Relaxed structures from a DFT study of an adlayer of dmap on Si-terminated NiSi2(111)

They can include metastable forms and reference structures, such as a clean host or a free molecule. Learned potentials proposed many of the starting structures, and made any amorphous part.

A slab (35 C, 84 H, 7 N, 36 Ni, 7 O and 72 Si atoms), relaxed in rev-vdW-DF2 with the first 54 atoms held:
241
Lattice="11.5344 0 0 -5.7672 9.9891 0 0 0 32.5" pbc="T T F"
Si 0 2.22 6
Si 3.845 2.22 6
Si 7.69 2.22 6
Si -1.922 5.55 6
Si 1.922 5.55 6
Si 5.767 5.55 6
Si -3.845 8.879 6
Si 0 8.879 6
Si 3.845 8.879 6
Ni 1.922 1.11 6.785
Ni 5.767 1.11 6.785
Ni 9.612 1.11 6.785
Ni 0 4.44 6.785
Ni 3.845 4.44 6.785
Ni 7.69 4.44 6.785
Ni -1.922 7.769 6.785
Ni 1.922 7.769 6.785
Ni 5.767 7.769 6.785
Si 0 0 7.57
Si 3.845 0 7.57
Si 7.69 0 7.57
Si -1.922 3.33 7.57
Si 1.922 3.33 7.57
Si 5.767 3.33 7.57
Si -3.845 6.659 7.57
Si 0 6.659 7.57
Si 3.845 6.659 7.57
Si 1.922 1.11 9.139
Si 5.767 1.11 9.139
Si 9.612 1.11 9.139
Si 0 4.44 9.139
Si 3.845 4.44 9.139
Si 7.69 4.44 9.139
Si -1.922 7.769 9.139
Si 1.922 7.769 9.139
Si 5.767 7.769 9.139
Ni 0 0 9.924
Ni 3.845 0 9.924
Ni 7.69 0 9.924
Ni -1.922 3.33 9.924
Ni 1.922 3.33 9.924
Ni 5.767 3.33 9.924
Ni -3.845 6.659 9.924
Ni 0 6.659 9.924
Ni 3.845 6.659 9.924
Si 0 2.22 10.709
Si 3.845 2.22 10.709
Si 7.69 2.22 10.709
Si -1.922 5.55 10.709
Si 1.922 5.55 10.709
Si 5.767 5.55 10.709
Si -3.845 8.879 10.709
Si 0 8.879 10.709
Si 3.845 8.879 10.709
Si -1.909 3.305 12.3
Si 1.958 3.303 12.286
Si 5.773 3.327 12.294
Si 0.032 6.647 12.3
Si 3.891 6.64 12.283
Si -3.826 6.657 12.293
Si -5.734 9.957 12.274
Si -1.909 9.985 12.29
Si 1.944 9.976 12.298
Ni 0.045 2.169 13.03
Ni -1.902 5.536 13.044
Ni 1.986 5.524 13.039
Ni 3.898 8.843 13.025
Ni -3.832 8.879 13.039
Ni 0.014 8.869 13.038
Ni 3.853 2.211 13.05
Ni 7.686 2.215 13.053
Ni 5.795 5.555 13.051
Si 0.043 4.405 13.702
Si 9.636 1.081 13.753
Si 1.961 7.751 13.781
Si 5.752 1.106 13.902
Si 3.918 4.411 13.945
Si 7.681 4.437 13.897
Si -1.936 7.783 13.861
Si 1.972 1.073 13.983
Si 5.82 7.768 13.974
Si -1.952 5.523 15.449
Si 0.064 2.112 15.483
Si 3.872 2.198 15.539
Si 7.635 2.23 15.497
Si 2.069 5.459 15.502
Si 5.829 5.587 15.535
Si 3.914 8.837 15.462
Si -0.017 8.882 15.453
Si -3.807 8.893 15.567
Ni 0.115 4.324 15.905
Ni 9.579 1.086 15.968
Ni 1.976 7.715 16.012
Ni -1.948 7.754 16.119
Ni 5.753 1.079 16.2
Ni 3.958 4.404 16.247
Ni 7.702 4.476 16.193
Ni 1.97 1.099 16.308
Ni 5.831 7.805 16.288
Si 0.003 6.505 16.493
Si -1.862 3.299 16.709
Si 1.958 9.923 16.8
Si 11.435 0.078 17.093
Si 3.994 6.636 17.105
Si 2.081 3.289 17.247
Si 5.859 3.325 17.162
Si 3.916 0.069 17.36
Si 7.663 6.68 17.463
O -1.55 3.261 18.337
H 1.703 7.543 18.289
H -0.298 8.368 18.28
H 1.974 5.772 18.405
N -0.013 6.345 18.37
O 10.809 0.362 18.633
H 8.511 1.976 18.701
C 1.373 6.606 18.747
H -1.787 7.442 18.671
O 5.893 3.231 18.829
O 3.842 6.532 18.781
C -0.717 7.521 18.822
H 1.87 0.882 18.924
H 6.984 1.122 18.913
O 1.865 3.251 18.944
H 0.398 4.379 18.887
H -2.509 5.009 18.926
H 5.75 8.377 19.148
O -1.785 9.844 19.077
C -1.644 4.397 19.195
C -0.334 5.135 19.169
O -3.647 6.566 19.192
C 7.701 1.783 19.402
H -0.082 2.081 19.526
H 3.324 8.398 19.587
H 0.941 9.393 19.57
H 7.583 3.936 19.68
H 4.299 4.472 19.68
C 1.353 0.58 19.836
C -0.075 1.008 19.75
C 6.96 3.042 19.784
H 1.414 6.714 19.836
H 5.068 1.331 19.919
H 5.828 6.79 19.889
C 3.925 7.504 19.851
H -0.462 7.615 19.862
H -4.288 9.49 19.944
C 5.377 7.775 19.971
H 3.996 2.782 20.119
H 2.001 4.995 20.061
C 4.797 0.31 20.197
H 8.129 1.244 20.247
C 2.268 3.949 20.158
H -0.104 5.456 20.191
C 3.727 3.817 20.337
C 0.341 9.569 20.468
C -1.739 3.87 20.616
C -3.583 6.983 20.603
H 1.836 1.09 20.664
H -4.149 7.913 20.68
H -1.827 8.184 20.686
H -0.869 3.247 20.8
H 8.916 3.266 20.813
H 9.722 1.358 20.948
H 5.614 8.219 20.938
C 10.639 0.779 21.039
H 0.233 8.624 20.999
H 6.672 0.23 21.136
H -1.524 6.484 21.149
H 4.585 9.715 21.114
C 6.312 3.055 21.199
H 5.769 3.993 21.224
H 2.425 6.568 21.214
C 3.487 6.863 21.193
C -2.235 7.312 21.168
H 5.569 2.255 21.287
H -1.725 4.684 21.343
H 7.761 4.958 21.316
H 4.065 5.94 21.292
H 0.572 3.21 21.368
H 3.957 4.032 21.387
H 6.256 5.875 21.405
H -2.667 9.662 21.443
C 3.953 0.353 21.536
C 1.621 3.472 21.474
H 3.529 1.362 21.597
C 7.343 5.931 21.565
H 2.675 9.296 21.628
H 2.107 2.549 21.808
H 0.344 5.862 21.903
N -0.188 1.223 22.247
H 8.273 1.312 22.195
H -2.415 7.57 22.211
H -4.64 9.576 22.194
N 7.116 3.059 22.441
N 3.786 7.683 22.37
N 1.801 4.481 22.543
H -0.289 8.21 22.611
C 2.795 8.723 22.55
N 4.669 0.197 22.824
H 9.942 2.696 22.821
C 0.623 5.286 22.797
H 1.81 8.296 22.824
C 0.56 0.188 22.911
C 7.531 1.73 22.874
H 6.667 1.043 22.953
N 7.581 6.125 22.985
H -0.258 4.696 23.114
H 6.17 7.631 23.098
H 8.901 4.532 23.224
C -0.921 1.952 23.258
H 5.902 4.577 23.278
C -0.691 8.892 23.36
H 3.107 9.405 23.355
C 6.246 3.565 23.509
H 4.487 6.028 23.481
H 5.661 9.501 23.488
H 1.269 0.639 23.623
H 3.58 1.817 23.599
H 0.839 6.021 23.589
C 3.841 6.906 23.6
C 7.049 7.276 23.645
H 5.376 2.902 23.666
H 3.374 3.65 23.656
C -2.847 5.511 23.668
H -1.919 6.122 23.684
H -3.767 8.123 23.736
C 2.32 3.93 23.782
C 3.991 0.862 23.922
H 10.017 1.287 23.921
H 8.002 1.814 23.863
H -0.205 2.477 23.913
H 2.838 6.564 23.919
H -1.52 8.373 23.884
H 0.097 9.069 24.115
H 1.758 3.046 24.155
H 3.162 0.251 24.342
H 4.248 7.535 24.409
H 6.81 3.606 24.453
H 2.283 4.693 24.572
H 4.704 1.044 24.746
H 8.408 5.346 24.727
H 6.742 7.017 24.678

A slab (36 Ni and 72 Si atoms), relaxed in rev-vdW-DF2 with the first 54 atoms held:
108
Lattice="11.5344 0 0 -5.7672 9.9891 0 0 0 32.5" pbc="T T F"
Si 0 2.22 6
Si 3.845 2.22 6
Si 7.69 2.22 6
Si -1.922 5.55 6
Si 1.922 5.55 6
Si 5.767 5.55 6
Si -3.845 8.879 6
Si 0 8.879 6
Si 3.845 8.879 6
Ni 1.922 1.11 6.785
Ni 5.767 1.11 6.785
Ni 9.612 1.11 6.785
Ni 0 4.44 6.785
Ni 3.845 4.44 6.785
Ni 7.69 4.44 6.785
Ni -1.922 7.769 6.785
Ni 1.922 7.769 6.785
Ni 5.767 7.769 6.785
Si 0 0 7.57
Si 3.845 0 7.57
Si 7.69 0 7.57
Si -1.922 3.33 7.57
Si 1.922 3.33 7.57
Si 5.767 3.33 7.57
Si -3.845 6.659 7.57
Si 0 6.659 7.57
Si 3.845 6.659 7.57
Si 1.922 1.11 9.139
Si 5.767 1.11 9.139
Si 9.612 1.11 9.139
Si 0 4.44 9.139
Si 3.845 4.44 9.139
Si 7.69 4.44 9.139
Si -1.922 7.769 9.139
Si 1.922 7.769 9.139
Si 5.767 7.769 9.139
Ni 0 0 9.924
Ni 3.845 0 9.924
Ni 7.69 0 9.924
Ni -1.922 3.33 9.924
Ni 1.922 3.33 9.924
Ni 5.767 3.33 9.924
Ni -3.845 6.659 9.924
Ni 0 6.659 9.924
Ni 3.845 6.659 9.924
Si 0 2.22 10.709
Si 3.845 2.22 10.709
Si 7.69 2.22 10.709
Si -1.922 5.55 10.709
Si 1.922 5.55 10.709
Si 5.767 5.55 10.709
Si -3.845 8.879 10.709
Si 0 8.879 10.709
Si 3.845 8.879 10.709
Si -1.889 3.31 12.271
Si 1.956 3.31 12.271
Si 5.801 3.31 12.271
Si -3.811 6.64 12.271
Si 0.034 6.64 12.271
Si 3.879 6.64 12.271
Si -5.733 9.97 12.271
Si -1.888 9.97 12.271
Si 1.956 9.969 12.271
Ni 0.036 2.199 13.064
Ni 3.881 2.199 13.064
Ni 7.726 2.199 13.064
Ni -1.886 5.528 13.065
Ni 1.959 5.529 13.065
Ni 5.804 5.528 13.065
Ni -3.808 8.858 13.064
Ni 0.036 8.858 13.064
Ni 3.882 8.858 13.065
Si 1.961 1.088 13.85
Si 5.806 1.087 13.85
Si 9.651 1.088 13.85
Si 0.039 4.417 13.85
Si 3.884 4.417 13.85
Si 7.729 4.417 13.851
Si -1.883 7.747 13.85
Si 1.961 7.747 13.851
Si 5.806 7.747 13.851
Si 0.055 2.189 15.442
Si 3.9 2.188 15.443
Si 7.745 2.188 15.443
Si -1.868 5.518 15.443
Si 1.977 5.517 15.443
Si 5.823 5.518 15.443
Si -3.79 8.848 15.443
Si 0.055 8.847 15.443
Si 3.9 8.848 15.443
Ni 1.978 1.079 16.156
Ni 5.823 1.078 16.156
Ni 9.668 1.078 16.157
Ni 0.055 4.408 16.157
Ni 3.901 4.407 16.157
Ni 7.745 4.408 16.157
Ni -1.867 7.738 16.157
Ni 1.978 7.737 16.157
Ni 5.823 7.737 16.157
Si -1.867 3.298 16.883
Si 1.977 3.299 16.882
Si 5.823 3.298 16.881
Si -3.79 6.627 16.882
Si 0.055 6.628 16.882
Si 3.9 6.627 16.882
Si -5.712 9.958 16.882
Si -1.867 9.958 16.881
Si 1.978 9.957 16.882
